Relaxed point defects in PbZn7Mg24O32 (Pm-3m)

Each is one defect in a periodic cell, named by the atoms that it adds and removes. Nearby atoms may have rearranged, and its site needn't be the most stable one. Unless it was free, the lattice is the bulk crystal's, which may come from another functional.

O in place of one Pb atom (Mg48O65PbZn14, charge -2), loosely relaxed in r2SCAN:
128
Lattice="8.5446 8.5446 0 8.5446 0 -8.5446 0 8.5446 -8.5446" pbc="T T T"
Mg 8.565 10.627 -15.013
Mg 12.806 10.683 -14.958
Mg 10.692 12.799 -14.955
O 10.695 10.678 -14.949
O 12.824 12.811 -14.93
Mg 14.965 12.833 -14.938
O 14.974 14.901 -14.877
Mg 12.854 14.955 -14.944
Mg 6.475 8.532 -14.783
O 8.555 8.538 -14.813
Zn 8.588 8.542 -12.861
O 8.57 6.365 -12.816
Zn 4.265 8.537 -12.792
O 6.379 8.542 -12.772
O 10.748 8.542 -12.819
Mg 6.427 10.7 -12.809
O 8.562 10.722 -12.818
Mg 10.696 10.684 -12.835
O 12.827 10.691 -12.825
Zn 8.568 12.821 -12.815
O 10.713 12.813 -12.815
Zn 12.829 12.818 -12.817
O 14.951 12.814 -12.814
Mg 10.691 14.949 -12.795
O 12.826 14.925 -12.797
Mg 14.966 14.919 -12.803
O 8.573 8.543 -10.896
O 8.569 4.273 -10.734
Mg 8.568 6.346 -10.744
O 6.428 6.405 -10.67
O 10.701 6.42 -10.679
O 4.269 8.546 -10.712
Mg 6.349 8.542 -10.726
Mg 10.749 8.546 -10.749
O 12.87 8.547 -10.7
O 6.429 10.68 -10.667
Mg 8.565 10.745 -10.739
O 10.702 10.674 -10.676
Mg 12.866 10.696 -10.694
O 14.965 10.723 -10.749
O 8.559 12.825 -10.72
Mg 10.692 12.839 -10.682
O 12.827 12.818 -10.695
Mg 14.974 12.796 -10.689
Mg 12.806 14.948 -10.674
O 10.693 14.953 -10.674
Mg 2.107 8.553 -10.64
O 15.678 8.736 -9.023
Mg 6.533 2.101 -8.568
Zn 8.574 4.232 -8.551
Zn 12.77 8.55 -8.585
O 12.867 10.685 -8.557
O 8.61 2.306 -8.548
Zn 4.295 4.261 -8.548
O 6.383 4.26 -8.55
O 10.744 4.269 -8.548
O 8.562 6.195 -8.55
Mg 6.355 6.341 -8.547
Mg 10.746 6.334 -8.541
O 12.812 6.349 -8.546
O 4.273 6.364 -8.546
Mg 2.093 6.459 -8.542
O 2.252 8.547 -8.549
Zn 4.212 8.542 -8.545
O 6.186 8.545 -8.548
Pb 8.526 8.549 -8.549
O 10.851 8.545 -8.548
Mg 2.104 10.64 -8.55
O 4.273 10.727 -8.546
Mg 10.752 10.745 -8.547
Mg 6.352 10.753 -8.543
O 8.567 10.9 -8.549
Zn 4.277 12.819 -8.541
O 6.378 12.83 -8.542
O 10.75 12.815 -8.548
Zn 8.57 12.872 -8.545
O 8.559 14.819 -8.533
Mg 6.478 14.948 -8.523
O 14.592 8.325 -8.1
Mg 2.091 8.543 -6.468
Mg 4.321 2.112 -6.411
O 6.438 2.126 -6.392
Mg 6.428 4.243 -6.414
Mg 2.158 4.283 -6.413
O 4.294 4.262 -6.4
O 8.558 4.265 -6.362
Mg 8.559 6.341 -6.354
Mg 0.008 6.449 -6.449
O 2.152 6.406 -6.407
Mg 4.267 6.403 -6.417
O 6.424 6.407 -6.424
O 10.685 6.405 -6.41
O 4.268 8.543 -6.381
Mg 6.351 8.546 -6.372
O 6.425 10.683 -6.422
Mg 8.568 10.747 -6.364
O 10.703 10.676 -6.423
O 8.568 12.819 -6.369
Mg 10.75 8.539 -6.34
O 12.801 8.532 -6.309
O 8.565 8.542 -6.217
Mg 2.158 2.138 -4.262
O 4.297 2.155 -4.268
Zn 0.026 4.271 -4.276
O 2.182 4.273 -4.28
Zn 4.291 4.266 -4.278
O 6.409 4.271 -4.274
Mg 2.157 6.4 -4.29
O 4.291 6.395 -4.277
Mg 6.427 6.388 -4.28
O 8.554 6.364 -4.276
Zn 4.273 8.544 -4.299
O 6.369 8.544 -4.316
O 10.744 8.543 -4.272
Zn 8.6 8.551 -4.268
Mg 6.429 10.709 -4.285
O 8.568 10.734 -4.294
O 8.622 8.562 -2.352
Mg 6.481 8.556 -2.296
O 4.294 4.274 -2.159
Mg 0.024 2.081 -2.098
O 2.165 2.148 -2.146
Mg 4.269 2.145 -2.135
Mg 2.156 4.257 -2.141
Mg 6.428 4.295 -2.139
Mg 4.311 6.398 -2.133
O 6.421 6.412 -2.149
Mg 8.554 6.499 -2.072

O in place of one Pb atom (Mg48O65PbZn14, charge -4), loosely relaxed in r2SCAN:
128
Lattice="8.5446 8.5446 0 8.5446 0 -8.5446 0 8.5446 -8.5446" pbc="T T T"
O 10.694 10.695 -14.956
O 14.891 14.887 -14.961
Mg 12.803 10.678 -14.932
Mg 10.678 12.804 -14.932
O 12.802 12.802 -14.944
Mg 14.967 12.806 -14.915
Mg 12.809 14.969 -14.916
O 8.607 8.604 -14.839
Zn 8.512 8.516 -12.909
Mg 14.983 14.988 -12.908
O 8.544 6.381 -12.805
O 6.38 8.545 -12.795
O 10.723 8.547 -12.845
Zn 12.85 8.549 -12.776
Mg 14.959 10.65 -12.753
O 8.547 10.721 -12.846
Mg 10.682 10.681 -12.821
O 12.82 10.699 -12.811
O 10.699 12.82 -12.811
Zn 12.817 12.818 -12.802
O 14.939 12.824 -12.829
Zn 8.549 12.851 -12.775
O 12.821 14.941 -12.829
Mg 10.648 14.96 -12.752
O 8.553 8.55 -10.906
Mg 8.547 6.347 -10.762
Mg 6.345 8.548 -10.76
Mg 10.708 8.545 -10.786
Mg 8.546 10.704 -10.789
Mg 8.545 2.119 -10.658
O 8.559 4.278 -10.739
O 6.428 6.429 -10.683
O 10.664 6.402 -10.687
Mg 2.118 8.547 -10.658
O 12.746 8.524 -10.737
O 4.275 8.559 -10.738
O 6.403 10.663 -10.684
O 10.657 10.657 -10.697
O 14.979 10.764 -10.693
O 8.526 12.741 -10.736
O 12.845 12.849 -10.733
Mg 14.96 12.836 -10.734
O 10.757 14.98 -10.689
Mg 12.832 14.962 -10.734
Mg 12.858 10.657 -10.629
Mg 10.658 12.858 -10.634
Mg 15.185 8.502 -10.182
Mg 8.498 15.201 -10.168
O 8.544 2.275 -8.55
Zn 8.564 4.22 -8.55
Zn 4.289 4.294 -8.551
O 6.389 4.338 -8.551
O 10.71 4.252 -8.551
O 12.757 6.342 -8.55
O 4.333 6.389 -8.55
O 16.052 7.519 -8.552
O 2.273 8.545 -8.55
O 10.801 8.533 -8.551
O 4.251 10.708 -8.55
Zn 8.547 12.697 -8.555
O 10.855 12.723 -8.552
Mg 6.42 2.337 -8.548
O 8.565 6.175 -8.548
Mg 10.706 6.326 -8.549
Mg 2.327 6.419 -8.546
Mg 6.365 6.366 -8.549
Pb 8.51 8.503 -8.549
Zn 12.696 8.532 -8.547
Zn 4.218 8.564 -8.55
O 6.174 8.563 -8.548
O 14.405 9.119 -8.549
Mg 6.326 10.706 -8.548
Mg 10.739 10.738 -8.55
O 8.534 10.801 -8.547
O 12.719 10.864 -8.55
O 6.343 12.754 -8.549
O 9.103 14.416 -8.534
Mg 6.21 14.746 -8.547
Mg 15.203 8.499 -6.928
Mg 8.503 15.172 -6.883
Mg 12.861 10.655 -6.47
Mg 10.659 12.857 -6.466
Mg 8.546 2.119 -6.442
O 6.437 2.219 -6.404
O 4.302 4.302 -6.368
Mg 6.417 4.291 -6.364
O 8.56 4.276 -6.364
O 2.22 6.434 -6.401
Mg 4.292 6.416 -6.364
O 6.428 6.427 -6.418
O 10.664 6.403 -6.413
Mg 2.117 8.545 -6.443
O 12.742 8.523 -6.363
O 4.276 8.559 -6.364
O 6.403 10.663 -6.412
O 10.658 10.66 -6.402
O 8.523 12.748 -6.36
Mg 8.548 6.347 -6.339
Mg 6.347 8.546 -6.337
Mg 10.705 8.546 -6.313
Mg 8.546 10.707 -6.314
O 8.553 8.553 -6.196
Mg 6.415 2.105 -4.344
O 4.277 2.154 -4.289
O 2.155 4.275 -4.288
Zn 4.274 4.272 -4.297
O 6.396 4.278 -4.27
Mg 2.109 6.415 -4.342
O 4.281 6.395 -4.269
O 8.545 6.38 -4.306
O 6.38 8.546 -4.302
O 10.72 8.547 -4.255
Zn 12.849 8.55 -4.326
O 8.547 10.72 -4.255
Mg 10.682 10.681 -4.279
Zn 8.549 12.847 -4.322
Mg 6.445 6.443 -4.189
Zn 8.512 8.512 -4.19
O 8.604 8.607 -2.257
Mg 4.258 2.134 -2.168
Mg 2.134 4.258 -2.169
O 4.259 4.258 -2.156
Mg 6.427 4.264 -2.183
Mg 4.267 6.424 -2.183
O 2.149 2.15 -2.144
O 6.347 6.343 -2.139
Mg 2.068 2.069 -0.006
Zn 4.215 4.214 -0.006

O in place of one Pb atom (Mg48O65PbZn14, charge -3, atomic moments summing to 0.9 μB), loosely relaxed in r2SCAN:
128
Lattice="8.5446 8.5446 0 8.5446 0 -8.5446 0 8.5446 -8.5446" pbc="T T T"
O 10.69 10.691 -14.954
O 14.921 14.917 -14.963
Mg 12.8 10.68 -14.943
Mg 10.681 12.801 -14.943
O 12.811 12.811 -14.945
Mg 14.963 12.816 -14.933
Mg 12.819 14.964 -14.934
O 8.59 8.585 -14.804
Zn 8.53 8.533 -12.877
Mg 14.969 14.972 -12.88
O 8.545 6.371 -12.836
O 6.372 8.544 -12.83
O 10.729 8.547 -12.832
Zn 12.833 8.548 -12.794
O 8.548 10.729 -12.833
Mg 10.681 10.681 -12.828
O 12.819 10.703 -12.817
Mg 14.958 10.666 -12.777
Zn 8.548 12.834 -12.793
O 10.701 12.82 -12.817
Zn 12.817 12.818 -12.814
O 14.936 12.822 -12.829
O 12.82 14.936 -12.829
Mg 10.664 14.959 -12.777
O 8.548 8.545 -10.899
Mg 8.546 6.343 -10.765
Mg 6.342 8.546 -10.763
Mg 10.723 8.546 -10.768
Mg 8.546 10.722 -10.769
O 8.554 4.272 -10.737
O 6.423 6.423 -10.687
O 10.668 6.407 -10.685
O 12.784 8.536 -10.734
O 4.27 8.553 -10.737
O 6.409 10.667 -10.683
O 10.667 10.668 -10.689
Mg 12.842 10.674 -10.664
O 14.965 10.735 -10.698
O 8.537 12.784 -10.732
Mg 10.673 12.843 -10.666
O 12.833 12.835 -10.722
Mg 14.958 12.823 -10.718
O 10.728 14.965 -10.694
Mg 12.82 14.959 -10.716
Mg 15.089 8.542 -10.429
Mg 8.538 15.098 -10.421
Mg 6.426 2.247 -8.55
Zn 8.557 4.217 -8.55
Zn 4.275 4.279 -8.551
O 6.375 4.301 -8.551
O 12.793 6.356 -8.55
O 16.155 7.638 -8.555
O 10.824 8.541 -8.55
Zn 12.736 8.558 -8.55
O 14.54 8.932 -8.555
Zn 8.565 12.742 -8.552
O 8.543 2.27 -8.55
O 10.717 4.257 -8.549
O 8.555 6.179 -8.55
Mg 10.721 6.331 -8.549
Mg 2.236 6.426 -8.546
O 4.298 6.375 -8.55
Mg 6.351 6.352 -8.55
O 2.269 8.543 -8.549
Pb 8.516 8.514 -8.547
Zn 4.217 8.556 -8.549
O 6.179 8.553 -8.549
O 4.256 10.715 -8.548
Mg 6.33 10.719 -8.548
Mg 10.739 10.741 -8.549
O 8.541 10.828 -8.547
O 12.759 10.806 -8.55
O 6.356 12.786 -8.55
O 10.796 12.766 -8.549
O 8.908 14.554 -8.539
Mg 6.287 14.818 -8.549
Mg 15.103 8.537 -6.687
Mg 8.546 15.078 -6.648
Mg 8.548 2.102 -6.453
Mg 2.101 8.546 -6.452
O 6.422 2.187 -6.402
O 4.289 4.289 -6.378
Mg 6.414 4.277 -6.384
O 8.553 4.271 -6.364
O 2.188 6.418 -6.399
Mg 4.278 6.413 -6.384
O 6.423 6.422 -6.412
O 10.669 6.408 -6.415
O 12.783 8.536 -6.369
O 4.271 8.553 -6.362
O 6.407 10.667 -6.413
O 10.667 10.668 -6.407
Mg 12.845 10.672 -6.436
O 8.537 12.784 -6.364
Mg 10.676 12.84 -6.431
Mg 8.547 6.343 -6.336
Mg 6.343 8.545 -6.334
Mg 10.721 8.545 -6.329
Mg 8.546 10.722 -6.33
O 8.547 8.547 -6.197
Mg 2.138 2.136 -4.268
Mg 6.414 2.119 -4.322
O 4.276 2.156 -4.282
O 2.159 4.274 -4.28
Zn 4.274 4.272 -4.286
O 6.393 4.275 -4.272
Mg 2.124 6.413 -4.319
O 4.277 6.391 -4.271
O 8.544 6.372 -4.268
O 6.372 8.544 -4.264
O 10.73 8.547 -4.266
Zn 12.833 8.548 -4.308
O 8.548 10.729 -4.266
Zn 8.549 12.83 -4.304
Mg 6.427 6.425 -4.219
Zn 8.533 8.532 -4.219
O 8.589 8.59 -2.293
Mg 4.257 2.136 -2.154
Mg 2.138 4.256 -2.154
O 4.268 4.266 -2.155
Mg 6.42 4.272 -2.168
Mg 4.275 6.418 -2.167
Mg 2.102 0.003 -2.102
Mg 0.003 2.101 -2.101
O 2.147 2.146 -2.142
O 6.375 6.372 -2.138
Mg 2.071 2.071 -0.004
Zn 4.237 4.236 -0.005

Mg in place of one O atom (Mg49O63Pb2Zn14, charge +2), loosely relaxed in r2SCAN:
128
Lattice="8.5446 8.5446 0 8.5446 0 -8.5446 0 8.5446 -8.5446" pbc="T T T"
O 10.663 10.621 -15.02
O 12.796 12.807 -14.964
O 14.955 14.932 -14.963
Mg 12.829 14.95 -14.962
Mg 12.861 10.75 -14.887
Mg 14.919 17.078 -14.922
O 8.518 8.502 -14.743
Mg 10.505 8.309 -14.526
O 8.545 6.357 -12.819
O 6.357 8.535 -12.836
Zn 8.454 8.541 -12.782
Zn 12.827 8.534 -12.787
O 8.556 10.706 -12.825
Mg 10.683 10.685 -12.766
O 12.797 10.674 -12.829
O 10.693 12.8 -12.837
Zn 12.808 12.805 -12.832
O 14.918 12.801 -12.835
O 12.804 14.923 -12.841
Mg 14.934 14.921 -12.836
O 10.729 8.528 -12.685
O 8.509 8.536 -10.863
Mg 6.413 8.542 -10.796
Mg 12.81 14.862 -10.774
O 8.545 4.273 -10.736
O 6.393 6.399 -10.694
Mg 8.531 6.355 -10.737
O 10.681 6.416 -10.675
O 4.275 8.513 -10.739
Mg 10.767 8.54 -10.682
O 12.856 8.54 -10.709
O 6.393 10.666 -10.687
Mg 8.54 10.731 -10.728
O 10.678 10.67 -10.667
Mg 12.83 10.674 -10.686
O 14.956 10.673 -10.703
O 8.547 12.809 -10.731
Mg 10.679 12.785 -10.698
O 12.805 12.796 -10.715
Mg 14.934 12.802 -10.715
O 10.676 14.975 -10.662
Mg 10.502 2.564 -8.775
Mg 4.526 8.253 -8.838
O 8.514 2.355 -8.585
O 6.356 4.257 -8.557
Zn 8.453 4.312 -8.55
Zn 12.826 4.305 -8.557
O 10.73 4.407 -8.564
O 8.507 6.23 -8.556
O 4.276 6.352 -8.579
Mg 10.767 6.41 -8.552
O 12.855 6.384 -8.551
Pb 0.154 8.542 -8.558
O 6.318 8.538 -8.552
O 10.952 8.544 -8.551
O 4.19 10.637 -8.555
Mg 6.363 10.716 -8.556
O 12.849 10.708 -8.55
Mg 14.92 10.716 -8.557
O 8.514 10.87 -8.554
O 6.339 12.795 -8.556
Zn 8.525 12.802 -8.559
Zn 12.826 12.78 -8.554
Mg 6.38 14.902 -8.555
Mg 6.412 6.297 -8.55
Pb 8.609 8.55 -8.543
Zn 12.899 8.545 -8.549
O 14.882 8.54 -8.546
Mg 10.76 10.715 -8.548
O 10.73 12.779 -8.549
O 8.556 14.755 -8.541
Mg 10.725 14.769 -8.544
Zn 2.849 9.252 -7.835
Mg 4.286 2.133 -6.413
O 6.427 2.131 -6.415
Mg 8.523 2.195 -6.352
O 4.267 4.265 -6.404
Mg 6.388 4.262 -6.397
O 8.555 4.267 -6.384
Mg 10.683 4.326 -6.406
O 2.106 6.364 -6.391
Mg 4.266 6.37 -6.397
O 6.393 6.403 -6.425
Mg 8.539 6.363 -6.361
O 10.678 6.426 -6.423
O 4.193 8.535 -6.449
Mg 6.363 8.535 -6.375
Mg 10.761 8.544 -6.378
O 12.847 8.542 -6.383
O 6.383 10.667 -6.426
Mg 8.533 10.722 -6.371
O 10.678 10.664 -6.427
Mg 6.393 12.807 -6.415
O 8.531 12.793 -6.377
Mg 10.682 12.777 -6.397
Mg 8.498 14.837 -6.355
O 8.512 8.539 -6.223
O 4.266 2.141 -4.279
Mg 6.388 2.149 -4.284
O 2.152 4.261 -4.282
Zn 4.281 4.258 -4.287
O 6.388 4.265 -4.28
Zn 8.535 4.266 -4.28
O 4.26 6.394 -4.281
Mg 6.397 6.392 -4.283
O 8.548 6.359 -4.284
Mg 10.679 6.393 -4.307
O 6.341 8.535 -4.298
Zn 8.524 8.533 -4.293
O 10.73 8.543 -4.314
Zn 12.825 8.537 -4.312
Mg 6.394 10.676 -4.285
O 8.531 10.716 -4.299
Mg 10.68 10.693 -4.314
Zn 8.52 12.806 -4.286
Mg 2.146 6.326 -4.2
O 8.551 8.545 -2.342
Mg 10.722 8.545 -2.325
Mg 8.497 10.737 -2.255
Mg 4.264 2.148 -2.175
O 2.103 2.15 -2.177
Mg 2.144 4.345 -2.217
Mg 6.396 4.264 -2.154
Mg 8.539 6.339 -2.21
Mg 6.382 8.536 -2.192
O 4.259 4.263 -2.148
Mg 4.3 6.408 -2.138
O 6.425 6.401 -2.145

Mg in place of one O atom (Mg49O63Pb2Zn14, charge +4), loosely relaxed in r2SCAN:
128
Lattice="8.5446 8.5446 0 8.5446 0 -8.5446 0 8.5446 -8.5446" pbc="T T T"
O 10.585 10.658 -14.977
O 12.772 12.841 -14.977
Mg 14.926 12.855 -14.951
O 14.946 14.947 -14.963
Mg 17.053 14.883 -14.892
O 8.529 8.533 -14.848
Mg 10.646 8.525 -14.718
Mg 12.496 10.935 -14.7
O 8.524 6.372 -12.83
Mg 10.662 6.375 -12.793
O 6.342 8.532 -12.839
Zn 8.476 8.518 -12.824
O 10.71 8.538 -12.769
O 8.519 10.694 -12.834
O 12.773 10.662 -12.794
Mg 14.925 10.685 -12.781
O 10.678 12.797 -12.84
O 14.9 12.793 -12.844
Zn 17.059 12.811 -12.825
Zn 12.802 12.858 -12.777
O 12.779 14.938 -12.845
Mg 14.921 14.93 -12.837
Zn 12.802 8.519 -12.748
Mg 10.606 10.676 -12.743
O 8.513 8.531 -10.861
Mg 6.316 8.509 -10.789
Mg 8.564 10.707 -10.793
Mg 17.053 10.743 -10.752
Mg 12.772 14.874 -10.763
O 8.524 4.261 -10.719
Mg 10.662 4.298 -10.717
Mg 8.514 6.346 -10.745
O 6.358 6.382 -10.709
O 10.663 6.406 -10.685
Mg 12.801 6.409 -10.682
O 4.134 8.507 -10.735
Mg 10.713 8.523 -10.706
O 12.837 8.534 -10.654
O 6.386 10.677 -10.724
O 10.659 10.657 -10.684
Mg 12.811 10.664 -10.676
O 14.947 10.674 -10.689
O 8.516 12.807 -10.726
Mg 10.662 12.768 -10.715
O 12.78 12.793 -10.697
Mg 14.92 12.799 -10.705
O 10.629 14.971 -10.666
Mg 4.067 8.283 -8.815
Mg 6.64 11.018 -8.828
O 6.042 8.386 -8.706
O 8.531 2.242 -8.558
Mg 10.643 2.372 -8.568
O 6.34 4.252 -8.559
Zn 8.476 4.267 -8.573
O 10.712 4.322 -8.554
Zn 12.802 4.344 -8.573
O 8.51 6.231 -8.561
Mg 6.314 6.303 -8.582
O 4.133 6.363 -8.585
Mg 10.713 6.385 -8.569
O 12.837 6.437 -8.557
Mg 14.939 6.407 -8.556
Pb 0.361 8.537 -8.553
Pb 8.462 8.539 -8.55
O 10.78 8.533 -8.56
Zn 12.825 8.538 -8.553
O 15.158 8.536 -8.555
O 4.109 10.561 -8.596
O 12.839 10.641 -8.557
Mg 10.724 10.686 -8.559
Mg 14.937 10.688 -8.555
O 8.573 10.902 -8.586
O 10.706 12.735 -8.56
Zn 12.812 12.752 -8.557
O 6.337 12.882 -8.566
Mg 10.659 14.672 -8.556
O 8.531 14.842 -8.561
Zn 8.583 12.859 -8.549
Zn 5.346 9.626 -7.468
O 2.086 6.428 -6.457
O 4.117 8.5 -6.518
O 6.398 2.126 -6.42
Mg 8.49 2.193 -6.354
Mg 6.367 4.247 -6.411
O 4.24 4.263 -6.423
O 8.519 4.257 -6.398
Mg 10.606 4.347 -6.417
Mg 8.562 6.299 -6.384
Mg 4.22 6.358 -6.412
O 6.384 6.367 -6.414
O 10.658 6.407 -6.436
Mg 12.811 6.415 -6.428
Mg 10.725 8.532 -6.405
O 12.838 8.534 -6.45
Mg 14.937 8.536 -6.404
O 6.445 10.69 -6.401
Mg 8.578 10.731 -6.359
O 10.665 10.662 -6.429
Mg 12.815 10.668 -6.423
O 8.525 12.81 -6.397
Mg 10.676 12.773 -6.393
O 8.568 8.504 -6.189
Mg 6.635 8.263 -6.072
O 10.705 8.531 -4.357
O 4.24 2.124 -4.284
Mg 6.367 2.136 -4.3
O 2.129 4.262 -4.285
Zn 4.238 4.253 -4.294
O 6.358 4.258 -4.288
Zn 8.511 4.262 -4.285
O 4.245 6.407 -4.291
O 8.516 6.366 -4.285
Mg 10.662 6.377 -4.325
Zn 12.812 8.534 -4.34
O 8.524 10.694 -4.281
Mg 10.675 10.698 -4.318
Mg 6.359 6.325 -4.222
O 6.336 8.525 -4.207
Zn 8.581 8.543 -4.232
Mg 10.657 8.536 -2.421
Mg 4.219 2.135 -2.19
Mg 6.359 4.323 -2.221
Mg 8.511 6.334 -2.213
O 8.533 8.531 -2.248
O 2.087 2.091 -2.121
O 4.245 4.254 -2.138
O 6.397 6.399 -2.147
Mg 6.395 8.536 -2.139

Mg in place of one O atom (Mg49O63Pb2Zn14, charge -2), loosely relaxed in r2SCAN:
128
Lattice="8.5446 8.5446 0 8.5446 0 -8.5446 0 8.5446 -8.5446" pbc="T T T"
Mg 8.565 10.636 -15
Mg 14.959 12.845 -14.961
O 14.957 14.958 -14.97
Mg 8.519 6.479 -14.937
O 12.822 12.858 -14.948
O 10.7 10.819 -14.818
Mg 12.786 10.801 -14.835
O 8.447 8.555 -14.662
Mg 10.664 8.56 -14.679
O 12.871 14.894 -12.97
Zn 12.809 12.743 -12.894
Mg 14.998 14.968 -12.903
O 8.525 6.354 -12.8
Mg 10.668 6.371 -12.773
O 6.338 8.547 -12.822
Zn 8.472 8.572 -12.777
O 8.526 10.749 -12.785
Mg 10.651 10.723 -12.776
O 12.822 10.69 -12.779
Mg 14.958 10.675 -12.791
O 10.705 12.816 -12.821
O 14.923 12.814 -12.821
Zn 17.068 12.815 -12.82
O 10.712 8.547 -12.719
Zn 12.827 8.533 -12.72
Mg 12.996 14.567 -11.07
O 4.269 8.533 -10.929
O 8.505 8.538 -10.856
O 10.932 14.766 -10.869
O 8.526 4.29 -10.736
Mg 10.669 4.318 -10.721
Mg 8.509 6.347 -10.743
O 6.39 6.381 -10.71
O 10.658 6.426 -10.666
Mg 6.263 8.545 -10.744
Mg 10.712 8.544 -10.697
O 12.819 8.541 -10.674
Mg 12.847 10.643 -10.675
O 6.383 10.683 -10.671
Mg 8.512 10.748 -10.732
O 10.658 10.66 -10.661
O 14.957 10.665 -10.677
O 12.872 12.668 -10.743
Mg 14.997 12.733 -10.667
O 8.556 12.828 -10.718
Mg 10.695 12.774 -10.698
Mg 8.52 2.156 -10.613
Mg 14.996 8.545 -10.632
Mg 8.608 15.026 -10.608
Mg 3.356 7.448 -9.647
Zn 12.827 4.372 -8.559
O 4.263 6.166 -8.554
O 8.504 6.235 -8.554
O 12.818 6.417 -8.551
Pb 8.414 8.539 -8.553
O 6.338 12.823 -8.55
Zn 8.442 12.769 -8.551
Mg 6.451 2.096 -8.528
O 8.449 2.426 -8.536
Mg 10.667 2.414 -8.53
O 6.34 4.271 -8.545
Zn 8.469 4.313 -8.518
O 10.712 4.373 -8.546
Mg 6.26 6.349 -8.545
Mg 10.711 6.394 -8.548
Mg 14.996 6.458 -8.545
O 10.821 8.547 -8.547
Zn 12.878 8.549 -8.542
O 14.876 8.548 -8.541
Pb 1.355 8.551 -8.543
O 6.03 8.571 -8.522
Mg 10.72 10.682 -8.541
O 12.823 10.675 -8.54
Mg 6.3 10.759 -8.546
O 8.503 10.847 -8.542
O 4.28 10.915 -8.519
O 10.705 12.684 -8.521
Zn 12.822 12.728 -8.541
O 8.433 14.667 -8.501
Mg 10.458 14.571 -8.227
Zn 4.002 8.984 -8.108
Mg 6.451 0.018 -6.449
Mg 4.304 2.137 -6.41
O 6.4 2.144 -6.402
O 4.271 4.24 -6.37
Mg 6.4 4.256 -6.401
Mg 10.65 4.316 -6.37
Mg 4.229 6.384 -6.39
O 6.382 6.42 -6.408
O 10.657 6.431 -6.432
Mg 12.846 6.417 -6.449
Mg 10.719 8.55 -6.409
O 12.822 8.552 -6.416
O 6.379 10.688 -6.403
Mg 8.506 10.738 -6.352
O 10.662 10.668 -6.424
O 8.529 12.796 -6.354
Mg 2.136 4.2 -6.317
O 8.525 4.306 -6.344
Mg 8.511 6.359 -6.344
Mg 6.299 8.545 -6.333
O 2.133 6.251 -6.243
O 4.279 8.57 -6.178
O 8.502 8.55 -6.244
O 10.705 8.571 -4.408
Zn 12.822 8.551 -4.365
Mg 6.4 2.145 -4.291
Mg 2.136 2.231 -4.348
O 4.272 2.175 -4.306
O 2.149 4.283 -4.264
Zn 4.283 4.282 -4.265
O 6.39 4.285 -4.261
Zn 8.537 4.285 -4.262
O 8.556 6.372 -4.264
Mg 10.695 6.394 -4.318
O 6.339 8.541 -4.267
Zn 8.439 8.539 -4.321
O 8.53 10.738 -4.294
O 4.273 6.388 -4.236
Mg 6.403 6.407 -4.237
Mg 10.456 8.866 -2.523
O 8.434 8.589 -2.422
O 2.135 2.305 -2.297
Mg 4.23 2.157 -2.162
O 4.274 4.31 -2.156
Mg 6.404 4.309 -2.139
Mg 4.295 6.414 -2.133
O 6.412 6.419 -2.127
